Relaxed structures: Hg0.5Cd0.5S/Hg0.375Zn0.625Se on Hg0.0625Cd0.9375S(001)

Each layer is strained to the substrate's lattice, and an alloy is one quasirandom cell.

A superlattice of the two layers (Cd12Hg21S24Se24Zn15), relaxed in r2SCAN:
96
Lattice="8.2958 0 0 0 8.2958 0 0 0 35.1443" pbc="T T T"
Cd 8.291 4.235 0.709
Cd 4.151 8.182 0.701
Hg 8.289 8.185 0.673
Cd 4.154 4.22 0.768
S 2.059 4.188 2.187
S 6.238 4.208 2.203
S 2.079 8.24 2.176
S 6.212 8.233 2.191
Hg 2.074 2.057 3.615
Hg 6.22 2.064 3.614
Hg 2.079 6.221 3.747
Cd 6.228 6.227 3.74
S -0.001 2.075 5.132
S 4.146 2.083 5.14
S 4.167 6.204 5.207
S 8.288 6.223 5.202
Hg 0.002 0.03 6.659
Hg 4.151 0.023 6.652
Cd 4.144 4.121 6.656
Hg 8.288 4.122 6.667
S 2.086 4.165 8.142
S 6.225 0.002 8.159
S 6.2 4.146 8.152
S 2.076 8.293 8.151
Hg 2.076 2.084 9.631
Cd 6.229 2.074 9.609
Cd 2.07 6.228 9.629
Cd 6.224 6.222 9.619
S 4.173 2.063 11.096
S 8.28 2.089 11.102
S 4.149 6.244 11.094
S 8.292 6.209 11.101
Cd 4.151 4.15 12.524
Cd 4.15 0.01 12.581
Hg 8.286 0.005 12.588
Cd 8.291 4.145 12.593
S 2.097 4.124 14.006
S 6.197 4.148 14.022
S 2.087 0.035 14.066
S 6.201 0.022 14.086
Hg 2.118 6.209 15.484
Cd 6.201 6.211 15.49
Hg 2.113 2.102 15.586
Hg 6.184 2.109 15.58
S 8.292 6.108 16.909
S 0 2.202 17.041
S 4.168 6.229 17.018
S 4.149 2.071 17.155
Zn 0.007 4.205 18.237
Zn 4.151 4.196 18.258
Zn 4.145 8.245 18.265
Hg 8.293 8.26 18.35
Se 2.079 4.298 19.594
Se 6.226 4.297 19.595
Se 2.223 8.183 19.767
Se 6.068 8.184 19.771
Hg 2.128 2.163 21.13
Hg 6.17 2.164 21.134
Zn 2.109 6.181 21.175
Zn 6.187 6.18 21.176
Se 0 6.193 22.463
Se 4.148 6.054 22.6
Se 0.002 2.059 22.683
Se 4.147 2.179 22.839
Zn 4.145 4.177 24.211
Hg 8.294 4.186 24.247
Hg 0 8.199 24.203
Hg 4.148 8.185 24.172
Se 2.209 4.166 25.713
Se 6.082 4.166 25.713
Se 2.079 8.29 25.848
Se 6.216 8.29 25.849
Zn 2.115 2.114 27.109
Zn 6.178 2.115 27.109
Zn 2.114 6.192 27.106
Zn 6.18 6.192 27.107
Se 8.295 6.082 28.344
Se 8.295 2.22 28.391
Se 4.146 2.078 28.542
Se 4.146 6.22 28.492
Hg 8.295 8.283 29.826
Zn 4.144 4.176 29.864
Zn 8.294 4.18 29.862
Zn 4.144 8.268 29.866
Se 2.069 4.265 31.209
Se 6.222 4.266 31.206
Se 2.186 8.191 31.322
Se 6.105 8.19 31.318
Zn 2.101 6.195 32.739
Zn 6.193 6.195 32.737
Hg 2.099 2.121 32.759
Hg 6.195 2.12 32.751
Se 4.148 6.173 34.124
Se 8.294 6.187 34.058
Se 4.15 2.08 34.42
Se 8.292 2.086 34.355
